Relaxed structures from a DFT study of the aqueous equilibrium C2H5O7P2³⁻ ⇌ C2H4O7P2⁴⁻ + H⁺; ligand, in any protonation state: 1-hydroxyethane-1,1-diphosphonate

They can include metastable forms and fragments. Learned potentials proposed many of the starting structures.

A dissolved species (2 C, 4 H, 7 O and 2 P atoms, charge -4, singlet), relaxed in B3LYP-D4 in a continuum of water:
15
pbc="F F F"
O -2.182 -1.555 -0.789
P -0.727 -1.674 -0.318
O -0.602 -2.213 1.113
O 0.126 -2.471 -1.318
C 0 0.046 -0.279
C 1.523 -0.028 -0.099
O -0.279 0.66 -1.571
P -0.722 1.211 1.005
O -0.373 2.585 0.391
O -0.005 0.952 2.333
O -2.236 1.003 1.101
H 1.959 0.981 -0.02
H 1.982 -0.532 -0.965
H 1.796 -0.588 0.807
H -0.261 1.621 -1.39

A dissolved species (2 C, 4 H, 7 O and 2 P atoms, charge -4, singlet), relaxed in B3LYP-D4 in a continuum of water:
15
pbc="F F F"
O 0.202 -1.791 1.995
P 0.255 -1.647 0.471
O 1.655 -1.894 -0.099
O -0.832 -2.499 -0.22
C -0.268 0.088 -0.018
C 0.121 0.344 -1.481
O -1.723 0.106 0.08
P 0.372 1.467 1.067
O 1.895 1.281 1.125
O -0.3 1.333 2.439
O -0.027 2.776 0.366
H -0.368 1.26 -1.847
H -0.195 -0.493 -2.124
H 1.208 0.467 -1.594
H -1.995 -0.8 -0.162

A dissolved species with 12 outer waters (2 C, 28 H, 19 O and 2 P atoms, charge -4, singlet), relaxed in B3LYP-D4 in a continuum of water:
51
pbc="F F F"
O 0.365 -1.695 1.361
P 0.276 -1.638 -0.169
O 1.617 -1.934 -0.841
O -0.856 -2.549 -0.688
C -0.315 0.05 -0.739
C 0.078 0.249 -2.21
O -1.763 0.007 -0.647
P 0.219 1.527 0.265
O 1.742 1.457 0.462
O -0.528 1.496 1.6
O -0.163 2.757 -0.572
H -0.465 1.109 -2.623
H -0.179 -0.64 -2.805
H 1.156 0.433 -2.316
H -2.012 -0.929 -0.782
O -0.21 5.019 0.8
H -0.251 5.758 0.176
H -0.205 4.191 0.232
O 0.49 -4.249 2.364
H 0.469 -3.306 2.065
H 0.253 -4.73 1.542
O -1.721 -0.647 2.762
H -1.055 -1.228 2.324
H -1.419 0.222 2.403
O -2.422 3.354 -1.921
H -3.078 2.907 -1.349
H -1.57 3.125 -1.468
O 3.524 0.001 -0.987
H 2.962 0.652 -0.503
H 2.918 -0.78 -0.992
O -0.806 -3.432 -3.236
H -0.454 -2.721 -3.789
H -0.801 -3.06 -2.314
O 2.406 -0.278 2.485
H 2.283 0.45 1.83
H 1.705 -0.902 2.176
O 2.448 3.967 1.439
H 1.611 4.45 1.285
H 2.255 3.06 1.097
O -2.333 3.385 2.019
H -1.64 2.671 1.909
H -1.888 4.166 1.64
O -0.189 -5.182 -0.241
H 0.721 -5.116 -0.606
H -0.537 -4.268 -0.392
O 2.347 -4.47 -1.237
H 2.099 -3.514 -1.08
H 3.05 -4.652 -0.595
O -3.746 1.844 0.128
H -3.05 1.18 -0.068
H -3.336 2.431 0.803

A dissolved species with 12 outer waters (2 C, 28 H, 19 O and 2 P atoms, charge -4, singlet), relaxed in B3LYP-D4 in a continuum of water:
51
pbc="F F F"
O -0.908 -1.625 1.369
P -0.253 -1.341 0.013
O 1.249 -1.627 0.031
O -0.979 -2.099 -1.12
C -0.53 0.44 -0.506
C 0.527 0.81 -1.558
O -1.846 0.465 -1.119
P -0.558 1.737 0.837
O 0.754 1.617 1.619
O -1.795 1.507 1.709
O -0.652 3.09 0.109
H 0.256 1.759 -2.041
H 0.593 0.035 -2.336
H 1.519 0.922 -1.101
H -1.965 -0.414 -1.527
O -3.928 3.11 1.467
H -4.327 3.097 2.349
H -3.119 2.533 1.55
O 2.575 -0.322 1.945
H 1.933 0.435 1.901
H 2.193 -0.909 1.238
O 0.612 -1.576 3.624
H 1.42 -1.168 3.252
H 0.018 -1.606 2.833
O 2.374 -2.708 -2.183
H 1.627 -2.654 -2.813
H 1.992 -2.312 -1.357
O 1.278 4.319 -1.199
H 1.47 3.803 -1.995
H 0.536 3.819 -0.742
O -3.414 -0.681 1.81
H -2.988 0.208 1.78
H -2.614 -1.231 1.636
O -0.728 -4.773 -1.026
H 0.21 -4.951 -1.19
H -0.808 -3.781 -1.09
O -2.472 3.114 -1.891
H -2.471 2.138 -1.921
H -1.83 3.256 -1.148
O -0.067 -2.365 -3.621
H -0.436 -3.212 -3.911
H -0.432 -2.231 -2.702
O 2.734 3.359 0.998
H 2.382 3.773 0.18
H 1.999 2.745 1.265
O -1.259 -4.344 1.741
H -1.073 -4.652 0.829
H -1.149 -3.366 1.665
O 4.489 1.227 0.611
H 3.907 0.578 1.07
H 3.957 2.055 0.664

A dissolved species with 12 outer waters (2 C, 28 H, 19 O and 2 P atoms, charge -4, singlet), relaxed in B3LYP-D4 in a continuum of water:
51
pbc="F F F"
O 0.045 -1.361 1.37
P 0.312 -1.311 -0.141
O 1.802 -1.401 -0.464
O -0.525 -2.373 -0.88
C -0.37 0.272 -0.882
C 0.309 0.501 -2.241
O -1.785 0.03 -1.101
P -0.259 1.823 0.158
O 1.147 1.91 0.749
O -1.342 1.728 1.245
O -0.544 2.992 -0.8
H -0.228 1.28 -2.797
H 0.296 -0.422 -2.839
H 1.353 0.816 -2.12
H -1.859 -0.92 -1.314
O -3.795 2.698 0.557
H -3.688 2.691 -0.415
H -2.916 2.356 0.862
O -0.178 -3.6 2.825
H -0.734 -3.338 3.574
H -0.057 -2.764 2.296
O 2.579 -2.479 -2.833
H 1.719 -2.814 -3.163
H 2.329 -2.068 -1.967
O -2.824 2.453 -2.16
H -2.711 1.491 -2.029
H -1.993 2.788 -1.729
O -1.04 2.912 3.633
H -1.62 3.685 3.593
H -1.129 2.487 2.737
O 1.592 3.888 -2.151
H 0.8 3.545 -1.65
H 2.226 3.157 -2.119
O 3.364 0.794 -0.306
H 2.62 1.349 0.04
H 2.882 -0.06 -0.45
O -0.106 -3.245 -3.352
H -0.246 -4.202 -3.31
H -0.279 -2.918 -2.422
O 1.441 0.346 2.945
H 0.955 -0.385 2.487
H 1.369 1.049 2.251
O -1.623 -4.426 0.509
H -1.213 -4.289 1.388
H -1.246 -3.677 -0.022
O 4.128 -0.01 2.284
H 3.206 0.049 2.63
H 4.012 0.274 1.349
O -2.409 -0.571 2.26
H -1.597 -1.055 1.983
H -2.17 0.328 1.932
